Relaxed structures from a DFT study of these cases:
- tris(acetylacetonato)ruthenium adsorbed on β-Si3N4(0001) with 6.0 OH and 6.0 NH per nm²
- the reaction O-H* + Ru(acac)3 → O-Ru(acac)2* + Hacac (Ru(acac)3 = tris(acetylacetonato)ruthenium) on β-Si3N4(0001) with 6.0 OH and 6.0 NH per nm²

They can include metastable forms and reference structures, such as a clean host or a free molecule. Learned potentials proposed many of the starting structures, and made any amorphous part.

A slab (C15H57N60O15RuSi45, net moment 1 μB), relaxed in r2SCAN+rVV10 with the first 60 atoms held:
193
Lattice="13.1581 0 0 -6.5791 11.3953 0 0 0 30" pbc="T T F"
H 10.907 0.976 6
H 6.859 1.361 6
H 1.971 1.461 6
H 4.328 4.775 6
H 0.28 5.159 6
H 8.55 5.26 6
H -2.251 8.573 6
H 6.859 8.958 6
H 1.971 9.058 6
H 4.546 1.866 6.36
H -0.657 2.727 6.36
H 9.268 3.005 6.359
H -2.033 5.664 6.36
H 5.922 6.525 6.36
H 2.69 6.803 6.359
H 4.546 9.463 6.36
H -0.657 10.323 6.36
H -3.89 10.602 6.359
N 8.772 0 7.197
Si 10.487 0.212 7.197
Si 7.731 1.378 7.197
Si 1.52 2.207 7.197
N -0.203 2.392 7.197
N 4.609 2.426 7.197
N 8.752 2.779 7.197
N 2.193 3.798 7.197
Si 3.908 4.011 7.197
Si 1.152 5.177 7.197
Si 8.099 6.006 7.197
N -1.97 6.225 7.197
N 6.376 6.19 7.197
N 2.173 6.577 7.197
N -4.386 7.597 7.197
Si -2.672 7.809 7.197
Si 7.731 8.975 7.197
Si 1.52 9.804 7.197
N -0.203 9.989 7.197
N 4.609 10.023 7.197
N -4.406 10.375 7.197
N 4.386 0 8.649
N 10.985 1.02 8.649
N 1.97 1.372 8.649
N 6.782 1.406 8.649
Si 5.059 1.591 8.649
Si -1.152 2.42 8.649
Si 9.251 3.586 8.649
N -2.193 3.798 8.649
N 4.406 4.818 8.649
N 0.203 5.205 8.649
N 8.549 5.171 8.649
Si -1.52 5.39 8.649
Si 5.427 6.218 8.649
Si 2.672 7.384 8.649
N 4.386 7.597 8.649
N -2.173 8.617 8.649
N 1.97 8.969 8.649
N 6.782 9.003 8.649
Si 5.059 9.188 8.649
Si -1.152 10.017 8.649
Si -3.908 11.183 8.649
Si 10.486 0.199 10.095
Si 7.737 1.389 10.098
Si 1.511 2.214 10.101
N -0.218 2.393 10.103
N 4.614 2.412 10.098
N 8.76 2.791 10.098
N 2.194 3.807 10.115
Si 3.915 3.999 10.097
Si 1.162 5.194 10.092
Si 8.086 6.007 10.097
N -1.969 6.203 10.1
N 6.36 6.195 10.098
N 2.188 6.593 10.103
N -4.381 7.593 10.118
Si -2.663 7.795 10.099
Si 7.74 8.981 10.101
Si 1.5 9.804 10.098
N -0.224 9.993 10.101
N 4.62 10.01 10.102
N -4.398 10.388 10.101
N 2.186 11.392 10.114
N 10.955 1.014 11.538
N 1.983 1.402 11.548
N 4.428 4.793 11.548
N 0.215 5.235 11.544
N 6.795 1.438 11.55
Si 5.073 1.584 11.559
Si -1.164 2.392 11.57
Si 9.245 3.596 11.56
N 8.517 5.168 11.551
Si -1.51 5.374 11.556
Si 5.413 6.215 11.557
Si 2.669 7.409 11.566
N -2.151 8.58 11.554
N 1.936 8.97 11.551
N 6.805 8.978 11.554
Si 5.091 9.194 11.57
Si -1.168 10.002 11.566
Si -3.919 11.207 11.562
N 4.387 0 11.656
N 10.963 3.792 11.659
N 4.386 7.604 11.665
N -0.15 2.392 12.943
N 4.585 10.079 12.939
N -4.418 10.324 12.928
Si 10.463 0.228 13.006
Si 7.725 1.362 13.016
Si 1.534 2.206 13.024
N 4.565 2.438 12.975
N 8.759 2.737 12.978
Si 3.897 4.022 13.012
Si 1.173 5.141 12.978
Si 8.111 6.013 13.013
N -2.005 6.225 12.986
N 6.406 6.233 12.975
N 2.179 6.528 12.97
Si -2.686 7.823 13.023
Si 7.741 8.962 13.024
Si 1.54 9.815 13.016
N -0.169 10.014 12.973
N 8.758 0.004 13.132
N 2.203 3.799 13.125
N 8.779 7.581 13.144
H 4.096 1.811 13.628
H 9.543 2.629 13.623
H -2.533 5.61 13.61
H 2.943 6.442 13.64
H 6.102 6.958 13.623
H -0.474 10.733 13.629
H -0.589 2.746 13.788
H 4.442 9.494 13.754
H -3.907 10.567 13.767
H -0.687 5.735 14.004
H 5.292 5.243 14.145
H 6 1.966 14.2
H 8.458 4.207 14.187
H -1.287 8.989 14.219
O 10.873 1.112 14.309
O 6.739 1.345 14.322
O 2.057 1.391 14.336
O 4.392 4.897 14.301
O 0.108 5.18 14.253
O 8.612 5.162 14.318
H 1.848 8.033 14.262
O -2.191 8.65 14.337
O 2.033 8.984 14.334
O 6.815 8.955 14.367
H 11.779 0.962 14.645
H 6.649 9.85 14.742
H 1.349 0.949 14.848
O 13.109 0.08 15.543
O -0.613 2.941 16.137
H 3.676 1.963 16.235
O 1.944 3.939 16.208
H -3.807 6.896 16.152
H 4.503 3.513 16.261
Ru 0.174 4.834 16.349
O -1.593 5.776 16.348
O 1.125 6.555 16.592
H 1.979 9.111 16.652
H 5.212 9.379 16.735
C 5.939 11.382 16.663
H 10.073 3.684 16.783
C 3.898 2.831 16.861
C -1.799 6.926 16.862
C 11.729 2.378 16.96
C -3.235 7.332 16.97
H -3.347 8.414 16.964
C 0.584 7.589 17.139
C 2.605 3.505 17.206
H 6.883 9.552 17.231
C 11.802 1.023 17.293
C -0.783 7.783 17.313
C 5.899 10.017 17.301
C 1.557 8.651 17.548
C 10.636 3.195 17.582
H 4.449 2.516 17.744
H -1.095 8.729 17.733
H -3.64 6.939 17.909
H 11.155 0.711 18.103
H 2.377 8.194 18.105
H 9.964 2.576 18.172
H -2.107 3.991 18.201
H 1.081 9.421 18.152
O 0.08 4.659 18.312
H 5.57 10.048 18.338
C 2.205 3.599 18.549
C 1.019 4.151 19.026
H 2.88 3.189 19.287
C 0.732 4.169 20.498
H -0.179 3.6 20.697
H 0.545 5.195 20.821
H 1.55 3.75 21.079

A slab (C15H57N60O15RuSi45, net moment 1 μB), relaxed in r2SCAN+rVV10 with the first 60 atoms held:
193
Lattice="13.1581 0 0 -6.5791 11.3953 0 0 0 30" pbc="T T F"
H 10.907 0.976 6
H 6.859 1.361 6
H 1.971 1.461 6
H 4.328 4.775 6
H 0.28 5.159 6
H 8.55 5.26 6
H -2.251 8.573 6
H 6.859 8.958 6
H 1.971 9.058 6
H 4.546 1.866 6.36
H -0.657 2.727 6.36
H 9.268 3.005 6.359
H -2.033 5.664 6.36
H 5.922 6.525 6.36
H 2.69 6.803 6.359
H 4.546 9.463 6.36
H -0.657 10.323 6.36
H -3.89 10.602 6.359
N 8.772 0 7.197
Si 10.487 0.212 7.197
Si 7.731 1.378 7.197
Si 1.52 2.207 7.197
N -0.203 2.392 7.197
N 4.609 2.426 7.197
N 8.752 2.779 7.197
N 2.193 3.798 7.197
Si 3.908 4.011 7.197
Si 1.152 5.177 7.197
Si 8.099 6.006 7.197
N -1.97 6.225 7.197
N 6.376 6.19 7.197
N 2.173 6.577 7.197
N -4.386 7.597 7.197
Si -2.672 7.809 7.197
Si 7.731 8.975 7.197
Si 1.52 9.804 7.197
N -0.203 9.989 7.197
N 4.609 10.023 7.197
N -4.406 10.375 7.197
N 4.386 0 8.649
N 10.985 1.02 8.649
N 1.97 1.372 8.649
N 6.782 1.406 8.649
Si 5.059 1.591 8.649
Si -1.152 2.42 8.649
Si 9.251 3.586 8.649
N -2.193 3.798 8.649
N 4.406 4.818 8.649
N 0.203 5.205 8.649
N 8.549 5.171 8.649
Si -1.52 5.39 8.649
Si 5.427 6.218 8.649
Si 2.672 7.384 8.649
N 4.386 7.597 8.649
N -2.173 8.617 8.649
N 1.97 8.969 8.649
N 6.782 9.003 8.649
Si 5.059 9.188 8.649
Si -1.152 10.017 8.649
Si -3.908 11.183 8.649
N 8.774 0.005 10.12
Si 10.494 0.2 10.098
Si 7.74 1.395 10.102
Si 1.505 2.209 10.097
N -0.219 2.401 10.099
N 4.616 2.406 10.102
N 8.769 2.793 10.101
N 2.196 3.796 10.12
Si 3.916 3.993 10.097
Si 1.159 5.183 10.104
Si 8.083 6.005 10.1
N -1.96 6.214 10.104
N 6.358 6.194 10.098
N 2.181 6.588 10.101
N 8.767 7.594 10.118
Si -2.672 7.801 10.102
Si 7.738 8.986 10.096
Si 1.509 9.809 10.095
N -0.218 9.991 10.098
N 4.614 10.006 10.097
N -4.402 10.39 10.096
N 11.009 0.992 11.549
N 4.42 4.788 11.548
N -2.208 8.618 11.548
N 1.983 8.989 11.537
N 6.793 9.024 11.546
N 1.937 1.376 11.551
N 6.803 1.429 11.556
Si 5.083 1.577 11.565
Si -1.164 2.414 11.56
Si 9.248 3.606 11.566
N 0.223 5.208 11.564
N 8.518 5.172 11.552
Si -1.5 5.4 11.576
Si 5.417 6.199 11.56
Si 2.662 7.407 11.557
Si 5.072 9.175 11.554
Si -1.164 9.998 11.561
Si -3.914 11.201 11.554
N -2.199 11.394 11.649
N -2.189 3.805 11.665
N 4.384 7.587 11.661
N -2.008 6.281 12.944
N -0.138 9.998 12.912
Si 10.48 0.212 13.009
Si 7.727 1.348 13.031
Si 1.54 2.223 13.014
N -0.166 2.432 12.972
N 4.569 2.434 12.97
N 8.767 2.723 12.963
Si 3.899 4.011 13.01
Si 1.147 5.165 13.03
Si 8.123 6.014 13.022
N 6.412 6.222 12.966
N 2.172 6.543 12.979
Si -2.688 7.832 13.019
Si 7.726 8.958 13.009
Si 1.536 9.822 13.002
N 4.567 10.023 12.967
N -4.406 10.339 12.968
N 2.201 3.802 13.141
N 8.788 0.001 13.154
N 8.762 7.602 13.156
H 4.116 1.81 13.636
H 9.536 2.639 13.627
H -0.479 3.138 13.637
H 2.968 6.436 13.607
H 6.11 6.947 13.617
H 4.067 9.404 13.605
H -3.609 10.217 13.594
H -2.101 5.714 13.779
H -0.636 10.072 13.791
H 1.887 0.419 14.175
H 11.894 1.391 14.167
H 6.042 1.995 14.25
H 8.426 4.216 14.208
H 5.289 5.208 14.187
H 1.84 8.03 14.175
O -2.195 8.778 14.249
H 5.989 9.565 14.178
O 10.993 1.048 14.313
O 2.037 1.372 14.32
O 4.379 4.88 14.31
O 0.165 5.088 14.336
O 8.585 5.167 14.334
O 2.042 8.974 14.307
O 6.738 8.955 14.316
O 6.783 1.378 14.357
H 0.147 5.779 15.02
H 10.905 3.746 15.155
H -2.253 8.517 15.197
H 2.326 5.849 15.727
H 3.27 7.362 15.838
H -4.468 9.832 15.803
H -2.948 10.735 15.94
C 10.725 3.471 16.199
H 11.024 2.438 16.348
H 9.652 3.576 16.367
C 2.652 6.649 16.387
C -3.758 10.277 16.508
O 0.314 6.92 16.69
O -2.302 8.456 16.891
O -2.113 5.627 17.043
C 1.486 7.328 17.042
C -1.695 4.425 17.081
H -4.285 11.043 17.073
H 3.29 6.204 17.153
C -3.225 9.201 17.403
H -0.391 2.905 17.784
C -0.643 3.952 17.884
Ru -1.214 7.127 18
C 1.75 8.321 17.985
H 2.786 8.625 18.065
C -3.777 9.05 18.667
C 0.837 8.989 18.807
C 0.04 4.674 18.859
H -4.551 9.753 18.942
O -0.393 8.68 18.953
O -0.144 5.914 19.139
H 0.838 11.075 19.193
O -2.636 7.111 19.428
H 1.202 2.954 19.45
H 2.015 4.525 19.634
C -3.513 8.01 19.576
C 1.286 10.171 19.613
H 2.368 10.286 19.605
C 1.063 3.998 19.722
H 0.928 10.076 20.638
H 0.757 4.064 20.767
C -4.311 7.919 20.843
H 7.918 8.481 20.786
H 8.64 6.873 21.069
H -3.711 8.318 21.665

A slab (C15H57N60O15RuSi45, net moment 1 μB), relaxed in r2SCAN+rVV10 with the first 60 atoms held:
193
Lattice="13.1581 0 0 -6.5791 11.3953 0 0 0 30" pbc="T T F"
H 10.907 0.976 6
H 6.859 1.361 6
H 1.971 1.461 6
H 4.328 4.775 6
H 0.28 5.159 6
H 8.55 5.26 6
H -2.251 8.573 6
H 6.859 8.958 6
H 1.971 9.058 6
H 4.546 1.866 6.36
H -0.657 2.727 6.36
H 9.268 3.005 6.359
H -2.033 5.664 6.36
H 5.922 6.525 6.36
H 2.69 6.803 6.359
H 4.546 9.463 6.36
H -0.657 10.323 6.36
H -3.89 10.602 6.359
N 8.772 0 7.197
Si 10.487 0.212 7.197
Si 7.731 1.378 7.197
Si 1.52 2.207 7.197
N -0.203 2.392 7.197
N 4.609 2.426 7.197
N 8.752 2.779 7.197
N 2.193 3.798 7.197
Si 3.908 4.011 7.197
Si 1.152 5.177 7.197
Si 8.099 6.006 7.197
N -1.97 6.225 7.197
N 6.376 6.19 7.197
N 2.173 6.577 7.197
N -4.386 7.597 7.197
Si -2.672 7.809 7.197
Si 7.731 8.975 7.197
Si 1.52 9.804 7.197
N -0.203 9.989 7.197
N 4.609 10.023 7.197
N -4.406 10.375 7.197
N 4.386 0 8.649
N 10.985 1.02 8.649
N 1.97 1.372 8.649
N 6.782 1.406 8.649
Si 5.059 1.591 8.649
Si -1.152 2.42 8.649
Si 9.251 3.586 8.649
N -2.193 3.798 8.649
N 4.406 4.818 8.649
N 0.203 5.205 8.649
N 8.549 5.171 8.649
Si -1.52 5.39 8.649
Si 5.427 6.218 8.649
Si 2.672 7.384 8.649
N 4.386 7.597 8.649
N -2.173 8.617 8.649
N 1.97 8.969 8.649
N 6.782 9.003 8.649
Si 5.059 9.188 8.649
Si -1.152 10.017 8.649
Si -3.908 11.183 8.649
N 8.774 0.007 10.117
Si 10.494 0.202 10.097
Si 7.74 1.395 10.097
Si 1.507 2.207 10.097
N -0.218 2.394 10.098
N 4.614 2.406 10.1
N 8.768 2.792 10.099
N 2.198 3.793 10.118
Si 3.917 3.994 10.098
Si 1.159 5.178 10.1
Si 8.08 6.006 10.096
N -1.962 6.216 10.102
N 6.356 6.197 10.099
N 2.177 6.587 10.101
N 8.765 7.595 10.117
Si -2.674 7.803 10.101
Si 7.737 8.987 10.097
Si 1.515 9.81 10.099
N -0.215 9.987 10.102
N 4.616 10.01 10.098
N -4.398 10.388 10.098
N 11.003 0.997 11.549
N 6.798 1.433 11.548
N 4.421 4.792 11.547
N 0.215 5.164 11.548
N 8.518 5.17 11.545
N -2.214 8.626 11.548
N 1.999 8.999 11.545
N 1.94 1.37 11.55
Si 5.077 1.582 11.563
Si -1.163 2.414 11.558
Si 9.249 3.606 11.562
Si -1.499 5.396 11.567
Si 5.41 6.207 11.562
Si 2.657 7.4 11.564
N 6.795 9.03 11.55
Si 5.072 9.181 11.558
Si -1.159 9.996 11.566
Si -3.909 11.196 11.559
N -2.191 3.802 11.66
N 4.383 7.598 11.657
N -2.192 11.393 11.659
N -1.998 6.286 12.933
N 2.137 6.523 12.929
N -0.135 9.987 12.928
Si 10.474 0.224 13.009
Si 7.724 1.354 13.012
Si 1.538 2.216 13.011
N -0.171 2.416 12.975
N 4.566 2.443 12.965
N 8.76 2.732 12.965
Si 3.892 4.029 13.012
Si 1.142 5.159 13.013
Si 8.121 6.011 13.008
N 6.411 6.222 12.964
Si -2.684 7.83 13.015
Si 7.728 8.956 13.012
Si 1.543 9.805 13.008
N 4.575 10.04 12.974
N -4.404 10.336 12.975
N 8.779 0.006 13.14
N 2.197 3.792 13.142
N 8.764 7.596 13.144
H 4.102 1.82 13.625
H 9.537 2.635 13.619
H -0.473 3.141 13.625
H 6.105 6.939 13.62
H 4.092 9.416 13.621
H -3.624 10.235 13.624
H -1.919 5.754 13.79
H 2.537 6.873 13.791
H -0.629 10.192 13.788
H 1.875 0.424 14.202
H 11.857 1.414 14.196
H 6.025 1.975 14.228
H 8.436 4.206 14.185
H 5.286 5.197 14.212
H 6.005 9.559 14.196
O 10.95 1.079 14.323
O 2.039 1.377 14.326
O 6.776 1.369 14.342
O 4.388 4.845 14.338
O 0.118 5.106 14.29
O 8.577 5.16 14.326
O -2.222 8.759 14.282
O 2.105 8.939 14.279
O 6.749 8.942 14.325
H 0.352 5.54 15.132
H -1.972 8.373 15.142
H 1.641 8.975 15.139
H 8.448 0.068 15.643
H 2.503 4.243 15.656
H 8.932 6.812 15.756
H -3.995 8.493 16.246
H 1.064 3.62 16.447
H 3.122 10.473 16.365
C 2.024 4.106 16.627
C -4.026 7.467 16.607
C 2.259 11.099 16.595
O 0.866 6.159 16.81
O -1.682 7.698 16.844
O 0.928 9.151 16.781
H 9.154 0.562 17.182
H 2.659 3.453 17.222
C -2.732 7.085 17.25
C 1.818 5.425 17.296
H 8.305 7.347 17.305
C 1.22 10.299 17.307
Ru 0.082 7.674 17.897
C -2.753 6.084 18.234
H 9.456 5.588 18.382
C 2.651 5.781 18.353
C 0.615 10.831 18.44
H 3.447 5.085 18.58
H 7.488 0.438 18.717
C -1.709 5.7 19.066
O -0.559 6.264 19.135
C 2.597 6.943 19.132
O 1.683 7.826 19.083
O -0.811 9.041 19.054
C -0.403 10.234 19.196
H -1.166 3.786 19.8
H 4.164 8.163 19.89
H -2.151 11.201 19.912
H 10.264 4.151 19.991
C -1.891 4.569 20.033
C 3.676 7.219 20.139
H 4.422 6.428 20.169
C -1.124 11.03 20.243
H 5.93 0.596 20.423
H -1.676 4.914 21.045
H 3.228 7.339 21.126
H -1.173 10.458 21.17

A slab (C15H57N60O15RuSi45, net moment 1 μB), relaxed in r2SCAN+rVV10 with the first 60 atoms held:
193
Lattice="13.1581 0 0 -6.5791 11.3953 0 0 0 30" pbc="T T F"
H 10.907 0.976 6
H 6.859 1.361 6
H 1.971 1.461 6
H 4.328 4.775 6
H 0.28 5.159 6
H 8.55 5.26 6
H -2.251 8.573 6
H 6.859 8.958 6
H 1.971 9.058 6
H 4.546 1.866 6.36
H -0.657 2.727 6.36
H 9.268 3.005 6.359
H -2.033 5.664 6.36
H 5.922 6.525 6.36
H 2.69 6.803 6.359
H 4.546 9.463 6.36
H -0.657 10.323 6.36
H -3.89 10.602 6.359
N 8.772 0 7.197
Si 10.487 0.212 7.197
Si 7.731 1.378 7.197
Si 1.52 2.207 7.197
N -0.203 2.392 7.197
N 4.609 2.426 7.197
N 8.752 2.779 7.197
N 2.193 3.798 7.197
Si 3.908 4.011 7.197
Si 1.152 5.177 7.197
Si 8.099 6.006 7.197
N -1.97 6.225 7.197
N 6.376 6.19 7.197
N 2.173 6.577 7.197
N -4.386 7.597 7.197
Si -2.672 7.809 7.197
Si 7.731 8.975 7.197
Si 1.52 9.804 7.197
N -0.203 9.989 7.197
N 4.609 10.023 7.197
N -4.406 10.375 7.197
N 4.386 0 8.649
N 10.985 1.02 8.649
N 1.97 1.372 8.649
N 6.782 1.406 8.649
Si 5.059 1.591 8.649
Si -1.152 2.42 8.649
Si 9.251 3.586 8.649
N -2.193 3.798 8.649
N 4.406 4.818 8.649
N 0.203 5.205 8.649
N 8.549 5.171 8.649
Si -1.52 5.39 8.649
Si 5.427 6.218 8.649
Si 2.672 7.384 8.649
N 4.386 7.597 8.649
N -2.173 8.617 8.649
N 1.97 8.969 8.649
N 6.782 9.003 8.649
Si 5.059 9.188 8.649
Si -1.152 10.017 8.649
Si -3.908 11.183 8.649
N 8.773 0.005 10.116
Si 10.492 0.202 10.097
Si 7.741 1.394 10.097
Si 1.507 2.209 10.097
N -0.218 2.4 10.098
N 4.612 2.403 10.101
N 8.771 2.792 10.1
N 2.196 3.796 10.116
Si 3.916 3.993 10.097
Si 1.162 5.186 10.099
Si 8.08 6.007 10.097
N -1.959 6.211 10.105
N 6.354 6.197 10.1
N 2.181 6.593 10.103
N 8.767 7.594 10.112
Si -2.672 7.796 10.099
Si 7.737 8.985 10.096
Si 1.508 9.81 10.099
N -0.22 9.986 10.103
N 4.611 10.008 10.097
N -4.395 10.385 10.097
N 11.003 1 11.547
N 1.943 1.368 11.546
N 6.801 1.434 11.548
N 4.422 4.786 11.548
N 8.515 5.171 11.546
N 6.791 9.027 11.544
Si 5.08 1.574 11.56
Si -1.16 2.414 11.56
Si 9.253 3.61 11.561
N 0.228 5.204 11.553
Si -1.489 5.399 11.576
Si 5.406 6.205 11.561
Si 2.654 7.41 11.57
N -2.194 8.6 11.55
N 1.968 8.994 11.551
Si 5.07 9.183 11.558
Si -1.164 9.986 11.57
Si -3.912 11.194 11.559
N -2.186 3.809 11.671
N 4.378 7.597 11.665
N -2.192 11.384 11.664
N -0.153 9.978 12.949
Si 10.473 0.228 13.011
Si 7.735 1.365 13.013
Si 1.543 2.212 13.011
N -0.163 2.418 12.971
N 4.567 2.426 12.966
N 8.771 2.738 12.964
Si 3.898 4.009 13.011
Si 1.166 5.155 13.016
Si 8.106 6.013 13.009
N 6.399 6.22 12.968
N -1.983 6.275 12.971
N 2.149 6.541 12.959
Si -2.697 7.82 13.019
Si 7.722 8.951 13.008
Si 1.534 9.823 13.017
N 4.569 10.043 12.969
N -4.411 10.33 12.969
N 8.779 0.013 13.132
N 2.205 3.787 13.129
N 8.755 7.591 13.118
H 4.093 1.805 13.622
H 9.545 2.638 13.621
H -0.457 3.144 13.624
H 6.102 6.944 13.622
H 4.091 9.423 13.622
H -3.636 10.224 13.623
H -2.302 5.665 13.718
H 2.82 6.597 13.719
H -0.572 10.433 13.752
H 1.873 0.418 14.202
H 11.862 1.417 14.195
H 6.018 1.993 14.19
H 8.436 4.217 14.191
H 5.298 5.189 14.185
H 6.005 9.559 14.204
O 10.953 1.089 14.317
O 2.052 1.368 14.316
O 6.771 1.391 14.327
O 4.399 4.839 14.322
O 8.589 5.17 14.32
O -2.353 8.731 14.321
O 6.737 8.926 14.314
O 0.241 5.036 14.353
O 2.087 9.077 14.36
H -0.234 5.805 14.688
H 1.627 8.302 14.706
H -1.586 8.616 14.903
H -1.908 4.092 15.123
H 3.876 7.78 15.345
H -2.155 10.953 15.288
H 5.811 0.209 16.144
H 3.778 6.213 16.137
C -2.145 4.055 16.189
H 10.016 4.482 16.303
C 3.858 7.285 16.32
C -1.764 11.179 16.283
H 11.011 3.015 16.506
O -1.126 6.127 16.646
O 1.529 7.354 16.65
O -0.843 9.036 16.607
H 4.16 0.516 16.75
H 4.795 7.507 16.827
C -1.164 4.887 16.959
C 2.67 7.761 17.097
C -1.665 9.918 17.078
Ru -0.141 7.522 17.755
C -0.399 4.273 17.96
H -0.498 3.201 18.051
C 2.87 8.592 18.196
C -2.448 9.763 18.215
H 3.894 8.872 18.401
H -3.121 10.573 18.455
C 0.449 4.901 18.868
O -1.786 7.59 18.904
O 0.623 6.165 18.985
C -2.529 8.61 19.016
O 0.644 8.901 18.971
C 1.888 9.157 19.021
H 2.298 4.228 19.667
H 0.998 3.024 19.785
C 1.231 4.084 19.853
H 1.758 11.097 19.882
H -4.106 7.579 20
C -3.568 8.523 20.093
H -4.271 9.352 20.056
C 2.28 10.157 20.07
H 3.352 10.339 20.086
H 1.032 4.442 20.864
H 1.955 9.8 21.049
H -3.072 8.517 21.066

A slab (C15H57N60O15RuSi45, net moment 1 μB), relaxed in r2SCAN+rVV10 with the first 60 atoms held:
193
Lattice="13.1581 0 0 -6.5791 11.3953 0 0 0 30" pbc="T T F"
H 10.907 0.976 6
H 6.859 1.361 6
H 1.971 1.461 6
H 4.328 4.775 6
H 0.28 5.159 6
H 8.55 5.26 6
H -2.251 8.573 6
H 6.859 8.958 6
H 1.971 9.058 6
H 4.546 1.866 6.36
H -0.657 2.727 6.36
H 9.268 3.005 6.359
H -2.033 5.664 6.36
H 5.922 6.525 6.36
H 2.69 6.803 6.359
H 4.546 9.463 6.36
H -0.657 10.323 6.36
H -3.89 10.602 6.359
N 8.772 0 7.197
Si 10.487 0.212 7.197
Si 7.731 1.378 7.197
Si 1.52 2.207 7.197
N -0.203 2.392 7.197
N 4.609 2.426 7.197
N 8.752 2.779 7.197
N 2.193 3.798 7.197
Si 3.908 4.011 7.197
Si 1.152 5.177 7.197
Si 8.099 6.006 7.197
N -1.97 6.225 7.197
N 6.376 6.19 7.197
N 2.173 6.577 7.197
N -4.386 7.597 7.197
Si -2.672 7.809 7.197
Si 7.731 8.975 7.197
Si 1.52 9.804 7.197
N -0.203 9.989 7.197
N 4.609 10.023 7.197
N -4.406 10.375 7.197
N 4.386 0 8.649
N 10.985 1.02 8.649
N 1.97 1.372 8.649
N 6.782 1.406 8.649
Si 5.059 1.591 8.649
Si -1.152 2.42 8.649
Si 9.251 3.586 8.649
N -2.193 3.798 8.649
N 4.406 4.818 8.649
N 0.203 5.205 8.649
N 8.549 5.171 8.649
Si -1.52 5.39 8.649
Si 5.427 6.218 8.649
Si 2.672 7.384 8.649
N 4.386 7.597 8.649
N -2.173 8.617 8.649
N 1.97 8.969 8.649
N 6.782 9.003 8.649
Si 5.059 9.188 8.649
Si -1.152 10.017 8.649
Si -3.908 11.183 8.649
Si 10.485 0.201 10.095
Si 7.735 1.387 10.097
Si 1.515 2.213 10.102
N -0.215 2.394 10.103
N 4.615 2.412 10.098
N 8.756 2.789 10.094
N 2.196 3.808 10.114
Si 3.916 4 10.097
Si 1.162 5.193 10.093
Si 8.085 6.008 10.096
N -1.969 6.202 10.101
N 6.36 6.198 10.098
N 2.189 6.592 10.103
N -4.381 7.594 10.116
Si -2.663 7.794 10.099
Si 7.739 8.981 10.102
Si 1.499 9.802 10.099
N -0.224 9.991 10.102
N 4.621 10.012 10.104
N -4.399 10.387 10.1
N 2.186 11.39 10.117
N 10.946 1.023 11.538
N 2.001 1.405 11.545
N 6.791 1.426 11.547
N 4.431 4.795 11.548
N 0.215 5.229 11.545
N 8.516 5.168 11.548
Si 5.069 1.58 11.557
Si -1.159 2.397 11.569
Si 9.24 3.596 11.555
Si -1.51 5.37 11.557
Si 5.415 6.218 11.559
Si 2.669 7.406 11.568
N -2.15 8.577 11.554
N 1.934 8.967 11.552
N 6.805 8.976 11.555
Si 5.091 9.2 11.575
Si -1.169 9.998 11.566
Si -3.919 11.205 11.563
N 10.957 3.79 11.653
N 4.387 7.609 11.671
N -2.192 11.391 11.656
N -0.141 2.389 12.93
N 4.585 10.094 12.946
N -4.419 10.323 12.928
Si 10.45 0.237 12.992
Si 7.716 1.358 13.012
Si 1.536 2.201 13.025
N 4.571 2.436 12.976
N 8.738 2.74 12.969
Si 3.901 4.02 13.011
Si 1.173 5.131 12.98
Si 8.113 6.011 13.01
N -2 6.22 12.988
N 6.408 6.234 12.975
N 2.178 6.523 12.97
Si -2.682 7.818 13.023
Si 7.744 8.958 13.023
Si 1.535 9.805 13.016
N -0.174 10.005 12.976
N 2.209 3.795 13.121
N -4.374 7.577 13.137
N 2.171 11.39 13.141
H 4.094 1.812 13.626
H 9.528 2.62 13.604
H -2.528 5.604 13.612
H 2.945 6.432 13.637
H 6.106 6.957 13.626
H -0.478 10.725 13.63
H -0.63 2.472 13.816
H 4.46 9.503 13.76
H -3.926 10.583 13.773
H -0.677 5.721 14.026
H 5.295 5.243 14.142
O 10.872 1.242 14.211
H 5.997 1.96 14.204
H 8.455 4.202 14.172
H -1.286 8.981 14.223
O 6.738 1.338 14.324
O 2.051 1.389 14.338
O 4.397 4.895 14.3
O 0.125 5.177 14.269
O 8.612 5.155 14.313
H 1.859 8.023 14.257
O -2.19 8.641 14.341
O 2.033 8.977 14.336
O 6.812 8.939 14.359
H 6.763 9.809 14.822
H 1.351 0.963 14.88
H 10.885 0.948 15.135
O -6.406 11.337 15.704
H -3.786 6.861 16.127
H 3.71 1.951 16.246
O -0.516 2.886 16.166
O 1.984 3.933 16.217
H 4.538 3.502 16.262
Ru 0.207 4.81 16.359
O -1.568 5.743 16.351
H 4.75 9.436 16.359
O 1.141 6.538 16.609
C 5.845 11.267 16.565
H 10.152 3.755 16.672
H 1.977 9.097 16.657
C 11.72 2.33 16.864
C 3.935 2.823 16.867
C -1.786 6.893 16.858
C -3.226 7.288 16.958
H -3.349 8.369 16.97
C 11.635 0.945 17.069
C 0.59 7.571 17.147
H 6.337 9.243 17.087
C 5.459 9.887 17.061
C 2.643 3.495 17.214
C -0.779 7.76 17.31
C 10.634 3.176 17.464
C 1.555 8.64 17.556
H 10.836 0.639 17.733
H 4.489 2.51 17.75
H -1.099 8.707 17.723
H -3.638 6.874 17.884
H 9.891 2.569 17.976
H 4.982 9.917 18.04
H 2.376 8.19 18.116
H -2.096 3.902 18.156
H 1.073 9.411 18.154
O 0.105 4.625 18.319
C 2.239 3.584 18.557
C 1.05 4.126 19.033
H 2.916 3.176 19.295
C 0.762 4.144 20.506
H -0.153 3.581 20.704
H 0.583 5.171 20.829
H 1.577 3.719 21.086
